Relaxed structures from a DFT study of an O vacancy near the interface of monoclinic HfO2(001) on amorphous SiO2

They can include metastable forms and reference structures, such as a clean host or a free molecule. Learned potentials proposed many of the starting structures, and made any amorphous part.

A periodic cell (Hf100O355Si78, charge -2), relaxed in HSE06:
533
Lattice="11.5873 11.5557 0 -11.3424 11.5557 0 0 0 26.6217" pbc="T T T"
O -0.956 1.823 0.109
O 0.526 4.08 0.061
O 2.882 8.642 0.109
O -3.518 8.839 0.108
O 7.951 8.83 0.118
O -8 11.324 0.09
O 3.47 11.324 0.1
O -0.828 13.383 0.109
O 0.662 15.636 0.054
O 3.004 20.199 0.083
O 1.171 6.739 0.208
O 1.308 18.29 0.203
O -5.172 15.713 0.305
O 6.288 15.715 0.311
O -1.824 5.304 0.527
O 0.593 9.315 0.516
O -8.561 13.855 0.505
O 2.911 13.857 0.508
O -1.694 16.847 0.519
O 0.717 20.864 0.513
O -3.877 11.818 0.616
O 7.582 11.815 0.619
Hf -5.767 11.412 0.694
Hf 5.69 11.406 0.734
O -6.007 7.029 0.757
O 5.441 7.042 0.78
Hf 3.538 6.789 0.993
Hf -1.455 9.02 0.983
Hf 3.673 18.341 0.957
Hf -1.34 20.571 0.987
Hf 0.79 2.233 1.231
Hf 0.92 13.787 1.233
Hf -3.702 4.491 1.258
Hf -3.572 16.043 1.25
Hf -2.211 12.348 1.415
Hf 9.243 12.35 1.414
Hf -6.598 14.753 1.399
Hf 4.859 14.75 1.403
Hf 0.137 5.591 1.596
Hf -9.051 10.097 1.553
Hf 2.434 10.102 1.579
Hf 0.26 17.143 1.593
Hf -4.636 7.992 1.686
Hf 6.826 7.994 1.701
O 3.632 4.895 1.764
O -10.133 11.873 1.772
O 1.337 11.876 1.783
O -3.017 14.241 1.814
O 8.451 14.25 1.805
O 3.749 16.462 1.755
O -5.598 9.736 1.889
O 5.906 9.75 1.945
O -0.828 7.358 2.005
O -0.705 18.906 2.001
O -1.331 10.691 2.397
O 10.135 10.695 2.384
O -5.867 12.997 2.354
O 5.609 13.004 2.356
O -3.591 17.725 2.442
O 0.914 3.779 2.546
O -3.713 6.171 2.47
O 1.042 15.331 2.544
O -8.171 8.356 2.56
O 3.307 8.366 2.587
O -0.633 1.747 2.739
O -2.84 8.671 2.722
O 8.633 8.665 2.729
O -0.512 13.3 2.739
O 1.705 6.274 2.806
O -7.601 10.96 2.78
O 3.893 10.961 2.78
O -5.03 15.562 2.819
O 6.434 15.577 2.829
O 1.812 17.824 2.817
O -1.125 5.126 3.233
O -7.794 14.402 3.225
O 3.681 14.411 3.224
O -1.007 16.671 3.22
O 1.257 9.743 3.268
O -3.192 12.113 3.281
O 8.272 12.122 3.286
O 1.379 21.291 3.262
O -5.571 7.585 3.49
O 5.909 7.574 3.514
Hf 2.629 4.616 3.705
Hf -1.957 6.98 3.721
Hf -11.122 11.555 3.652
Hf 0.355 11.563 3.662
Hf -4.183 13.85 3.699
Hf 7.274 13.854 3.704
Hf 2.756 16.167 3.702
Hf -1.848 18.521 3.723
Hf -6.622 9.349 3.751
Hf 4.877 9.348 3.821
Hf -7.37 12.606 4.033
Hf 1.792 7.941 4.144
Hf -2.787 10.303 4.108
Hf 8.675 10.308 4.117
Hf 4.124 12.6 4.056
Hf 1.892 19.484 4.135
Hf -0.598 3.356 4.166
Hf -5.135 5.69 4.19
Hf -0.477 14.911 4.165
Hf -5.018 17.238 4.184
O -9.4 12.337 4.412
O 2.068 12.353 4.407
O -2.599 3.05 4.509
O 4.326 5.37 4.48
O -4.802 10.028 4.461
O 6.7 9.989 4.523
O -2.479 14.597 4.506
O 4.456 16.951 4.477
O -0.223 7.564 4.563
O -0.115 19.11 4.569
O -0.91 10.568 5.044
O 10.563 10.565 5.017
O -5.478 12.87 5.028
O 5.983 12.952 5.019
O 1.317 3.632 5.103
O -3.231 5.954 5.122
O 1.434 15.203 5.099
O -3.115 17.48 5.075
O 3.653 8.202 5.161
O -7.817 8.256 5.153
O -0.301 1.478 5.332
O -7.08 10.722 5.347
O 4.383 10.771 5.336
O -0.181 13.031 5.336
O 2.072 6.065 5.409
O -2.49 8.402 5.375
O -4.731 15.321 5.377
O 6.748 15.374 5.397
O 2.204 17.634 5.41
O -2.383 19.967 5.389
O 1.394 8.973 5.914
O -3.18 11.314 5.917
O 8.307 11.279 5.94
O -7.742 13.593 5.903
O 3.716 13.62 5.902
O -0.841 15.952 5.948
O 1.491 20.522 5.912
O -0.956 4.394 5.953
O 5.968 6.539 6.048
O -5.497 6.611 6.05
Hf 1.597 1.732 6.292
Hf -0.568 8.632 6.343
Hf -5.177 10.967 6.294
Hf 1.734 13.276 6.291
Hf -2.864 15.659 6.342
Hf -2.972 4.069 6.354
Hf 3.941 6.355 6.383
Hf 6.336 10.783 6.428
Hf 4.063 17.909 6.378
Hf -0.486 20.166 6.362
Hf 3.213 9.637 6.745
Hf -8.363 9.655 6.744
Hf -1.433 11.993 6.714
Hf 10.027 11.987 6.7
Hf -6.022 14.31 6.716
Hf 5.455 14.285 6.709
Hf 0.788 5.067 6.793
Hf -3.747 7.363 6.794
Hf 0.905 16.615 6.786
Hf -3.71 19.04 6.812
O -9.329 11.44 7.043
O 2.149 11.438 7.034
O 4.36 4.521 7.144
O -4.738 9.135 7.106
O -2.369 13.816 7.133
O 9.099 13.813 7.13
O 4.501 16.09 7.134
O -0.143 6.858 7.234
O 0.006 18.403 7.238
O -0.594 10.288 7.639
O -0.457 21.853 7.584
O 1.652 3.346 7.714
O -5.137 12.609 7.652
O 6.335 12.605 7.67
O 1.781 14.903 7.712
O -2.803 17.25 7.747
O -2.887 5.666 7.774
O 3.949 7.9 7.822
O -7.462 7.961 7.763
O 0.11 1.294 7.944
O -6.679 10.518 7.928
O 0.229 12.841 7.946
O 2.43 5.888 8.042
O -2.101 8.197 8.038
O 4.715 10.549 7.96
O -4.328 15.192 7.977
O 7.15 15.197 7.996
O 2.583 17.467 8.036
O -1.93 19.715 8.063
O 2.002 9.294 8.493
O -2.528 11.644 8.507
O 8.989 11.697 8.538
O -7.061 13.983 8.542
O 4.412 13.989 8.532
O 2.116 20.844 8.496
O -0.311 4.707 8.618
O 6.651 7.077 8.632
O -0.194 16.244 8.597
O -4.796 7.042 8.677
Hf 5.72 8.87 8.848
Hf -5.798 8.808 8.936
Hf -10.428 11.085 8.866
Hf 1.127 11.099 8.858
Hf -3.438 13.438 8.889
Hf 8.025 13.447 8.9
Hf 3.322 4.207 8.975
Hf 3.459 15.749 8.96
Hf -1.222 6.519 9.068
Hf -1.11 18.05 9.07
Hf -2.083 9.845 9.348
Hf 9.189 9.842 9.296
Hf -6.661 12.147 9.284
Hf 4.879 12.143 9.292
Hf 0.157 2.892 9.368
Hf -4.359 5.214 9.436
Hf 2.508 7.562 9.444
Hf 0.283 14.439 9.366
Hf -4.241 16.792 9.385
Hf 2.602 19.103 9.448
O -4.074 9.537 9.728
O -8.656 11.788 9.669
O 2.844 11.823 9.667
O -6.244 16.483 9.845
O -1.827 2.464 9.872
O 0.526 7.108 9.921
O -1.708 13.97 9.877
O 5.224 16.458 9.859
O 0.654 18.642 9.925
O 7.394 9.299 10
O -0.193 21.669 10.139
O -0.212 10.142 10.192
O -4.768 12.396 10.243
O 2.018 3.167 10.306
O 6.741 12.419 10.272
O 2.138 14.743 10.3
O -2.392 16.866 10.323
O -2.499 5.394 10.408
O -7.049 7.74 10.387
O 4.408 7.746 10.428
O 0.449 0.972 10.527
O -6.332 10.225 10.509
O 5.159 10.276 10.524
O 0.598 12.553 10.546
O -4.029 14.849 10.506
O 7.461 14.87 10.541
O 2.83 5.59 10.628
O 2.96 17.151 10.633
O -1.772 7.923 10.733
O -1.65 19.347 10.811
O 2.098 8.867 11.09
O -2.497 10.962 11.129
O 8.914 10.968 11.132
O -7.039 13.164 11.069
O 4.451 13.204 11.066
O 2.211 20.4 11.095
O -0.097 15.434 11.24
O -0.204 3.872 11.26
O -4.751 6.139 11.515
Hf -9.043 12.753 11.516
Hf 2.46 12.773 11.505
O -4.612 17.731 11.522
Hf -2.243 3.63 11.588
Hf 4.718 5.977 11.594
Hf -4.403 10.461 11.592
Hf -2.139 15.193 11.553
Hf 4.831 17.479 11.616
Hf 0.12 8.27 11.694
Hf 7.061 10.404 11.698
Hf 0.205 19.78 11.708
Hf -0.707 11.547 11.817
Hf 10.714 11.508 11.771
Hf -5.222 13.763 11.772
Hf 6.26 13.754 11.796
Hf -7.634 9.467 11.884
Hf 3.844 9.485 11.866
Hf 1.565 4.596 12.022
Hf 1.666 16.147 12.016
Hf -3.045 7.039 12.37
O -3.925 8.769 12.38
O -8.442 11.145 12.36
O 3.016 11.158 12.354
O -6.339 15.409 12.47
O 5.141 15.426 12.493
Hf -2.937 18.612 12.455
O 1.466 6.897 12.559
O 7.626 8.818 12.633
O 1.577 18.413 12.554
O -0.446 9.853 12.704
O -0.329 21.393 12.681
O 2.536 2.889 12.845
O -1.713 13.203 12.796
O 9.751 13.197 12.788
O 2.663 14.457 12.838
O -4.152 12.236 12.869
O 7.31 12.231 12.913
O -7.481 7.718 12.995
O 3.997 7.762 13.019
O -3.73 14.636 13.018
O 7.746 14.632 13.047
O -1.981 16.523 13.05
O -2.104 4.95 13.089
O -6.009 10.503 13.077
O 5.426 10.501 13.124
O -10.682 12.182 13.119
O -0.978 7.085 13.18
O 0.793 12.221 13.165
O 3.3 5.423 13.251
O 3.409 16.944 13.266
O -0.847 18.65 13.272
Si -7.344 14.663 13.523
Si 4.116 14.679 13.531
Si 2.718 6.907 13.576
O -6.567 13.158 13.602
O 4.896 13.17 13.601
Si -3.104 13.268 13.625
Si 8.372 13.261 13.645
Si 2.826 18.43 13.575
O 0.49 4.802 13.653
O 0.593 16.33 13.654
Si -0.867 5.594 13.929
Si -0.759 17.129 13.948
Si -6.318 11.607 14.216
Si 5.13 11.627 14.244
O 1.7 21.337 14.248
O 1.586 9.836 14.278
O -3.395 6.927 14.362
Si -10.677 11.239 14.419
O -3.268 18.394 14.442
Si 0.793 11.286 14.467
O 10.757 10.972 15.041
O -7.438 15.101 15.033
O 2.288 7.409 15.061
O -0.712 11.011 15.063
O -7.554 11.052 15.055
O 3.887 11.116 15.096
O 4.011 15.077 15.052
O 2.408 18.934 15.059
O -3.168 13.248 15.252
O 8.318 13.24 15.273
O -5.223 11.799 15.38
O 6.235 11.817 15.399
O -1.046 5.38 15.533
Si 1.604 8.801 15.532
O -0.956 16.867 15.545
Si 1.726 20.329 15.526
O -2.515 9.096 15.59
O 8.96 9.054 15.614
O -9.868 11.923 15.676
O 1.579 11.957 15.743
Si -3.248 7.644 15.772
Si -3.111 19.16 15.823
O 0.06 8.643 15.963
Si -1.123 9.764 16.017
O 0.193 20.182 15.989
Si -0.996 21.298 16.02
Si -4.468 12.94 16.216
Si 7.006 12.951 16.228
Si -8.593 11.112 16.266
Si 2.858 11.136 16.315
O -4.705 7.84 16.425
O -5.365 14.287 16.441
O 6.121 14.308 16.44
O 6.779 7.816 16.475
Si -6.752 15.138 16.476
Si 4.723 15.141 16.482
O -9.007 9.579 16.654
O 2.445 9.597 16.68
O 4.767 5.15 16.803
O 4.886 16.716 16.782
O -2.452 6.862 16.982
O -2.302 18.391 17.031
Si -1.214 5.835 17.068
Si -1.084 17.339 17.079
O -1.224 10.314 17.519
O 10.242 10.329 17.508
O -7.975 11.87 17.539
O -7.845 14.515 17.479
O 3.653 14.519 17.509
O 0.137 6.562 17.58
O 3.476 11.874 17.6
O 0.291 18.049 17.556
O -6.893 7.706 17.678
O 4.56 7.713 17.664
O -4.137 12.329 17.677
O 7.324 12.342 17.693
Si -5.38 8.309 17.794
Si 6.067 8.322 17.808
Si 4.19 6.154 17.938
O -5.137 9.894 17.884
O 6.304 9.91 17.867
Si 4.325 17.7 17.941
O 2.61 5.997 18.125
O -1.445 4.666 18.215
O -1.314 16.181 18.234
O 2.751 17.538 18.159
Si -8.293 13.24 18.342
Si 3.185 13.261 18.384
O 1.479 1.711 18.686
Si -4.427 11.091 18.706
Si 7.024 11.09 18.703
O 1.615 13.32 18.728
Si 1.191 6.369 18.776
Si 1.318 17.901 18.78
Si -1.396 10.595 19.08
Si 10.054 10.589 19.071
O -4.806 7.689 19.192
O 6.615 7.733 19.229
O 4.953 5.685 19.28
O 5.11 17.207 19.261
O -2.993 10.711 19.375
O 8.457 10.69 19.363
O -0.592 11.941 19.446
O 10.844 11.937 19.454
O 1.318 7.718 19.634
O 1.42 19.269 19.613
Si -0.756 4.378 19.685
O 0.652 5.179 19.725
O -7.384 13.277 19.659
O 4.095 13.297 19.701
Si -0.636 15.923 19.713
O 0.77 16.728 19.748
Si 0.375 1.467 19.847
O -0.714 9.402 19.945
O -5.511 11.407 19.859
O 5.948 11.401 19.863
Si 0.508 13.032 19.876
O -0.607 20.949 19.931
O -0.449 2.835 20.001
Si -5.319 6.429 20.06
Si 6.114 6.458 20.081
O -0.332 14.386 20.061
O -4.082 5.447 20.326
O -3.984 17.035 20.33
O -9.652 10.117 20.444
Si 0.73 8.92 20.508
O 1.83 10.12 20.461
Si 0.838 20.47 20.493
Si -6.534 12.354 20.663
Si 4.945 12.353 20.686
O -1.672 4.866 20.928
O -1.57 16.434 20.932
O 1.314 12.546 21.214
O -10.16 12.55 21.19
O -6 6.825 21.484
O 5.442 6.844 21.511
O -7.668 11.547 21.531
O -5.537 13.303 21.491
O 5.962 13.279 21.516
Si -3.136 5.014 21.559
Si -9.271 11.23 21.572
Si 2.21 11.23 21.593
O 3.811 11.546 21.553
Si -3.036 16.587 21.557
O -6.138 15.774 22
O 5.357 15.757 21.995
O 0.676 20.027 22.045
O 0.564 8.475 22.059
O -3.616 15.165 22.139
O 7.878 15.15 22.153
Si -5.117 14.573 22.37
Si 6.376 14.56 22.384
Si 5.02 5.718 22.594
Si 5.16 17.261 22.573
O -3.169 6.197 22.686
O -3.062 17.762 22.692
O -9.749 10.6 23.006
O 1.735 10.597 23.026
O 3.533 5.85 23.14
O 3.668 17.386 23.107
Si 0.761 9.327 23.42
Si 0.866 20.884 23.404
O -5.457 5.847 23.855
O -0.676 9.813 23.946
O -5.293 14.027 23.89
O 6.19 14.028 23.907
O -5.34 17.397 23.869
O -0.574 21.368 23.926
Si -4.063 6.617 23.992
Si -3.95 18.173 24.003
O -4.341 8.177 24.252
O 7.108 8.175 24.27
O 10.257 12.247 24.334
O -1.194 12.25 24.335
O -0.224 2.972 24.426
O 1.708 4.667 24.373
O -0.089 14.529 24.422
O 1.834 16.231 24.36
O -3.171 10.407 24.491
O 8.276 10.405 24.501
Si 3.211 5.177 24.589
O 1.349 8.41 24.606
O -7.809 12.986 24.59
O 3.667 12.981 24.593
Si 3.343 16.728 24.564
O 1.455 19.97 24.594
O -0.754 5.489 24.761
Si -1.646 10.761 24.804
Si 9.806 10.756 24.8
O -0.627 17.043 24.756
Si -6.536 13.987 24.904
Si 4.939 13.984 24.911
O -7.198 15.446 24.924
O 4.27 15.442 24.912
Si 0.33 4.348 25.076
Si 0.462 15.906 25.072
Si -0.363 1.596 25.214
Si -0.229 13.156 25.215
O -3.308 6.032 25.299
Si -4.181 9.419 25.301
Si 7.274 9.416 25.321
O -3.184 17.585 25.302
O 3.441 6.206 25.747
O -5.508 10.207 25.714
O -10.204 12.612 25.662
O 1.27 12.615 25.669
O 3.577 17.768 25.712
Si -1.771 6.215 25.781
O 5.946 10.192 25.753
Si -1.644 17.766 25.778
O -1.317 7.721 26.005
Si -8.573 12.647 25.983
Si 2.903 12.646 25.988
O -1.187 19.272 26.004
Si 1.386 8.221 26.208
Si 1.504 19.771 26.195
O 9.982 10.747 26.409
O -1.483 10.758 26.416
O -6.125 13.39 26.368
O 5.339 13.39 26.379
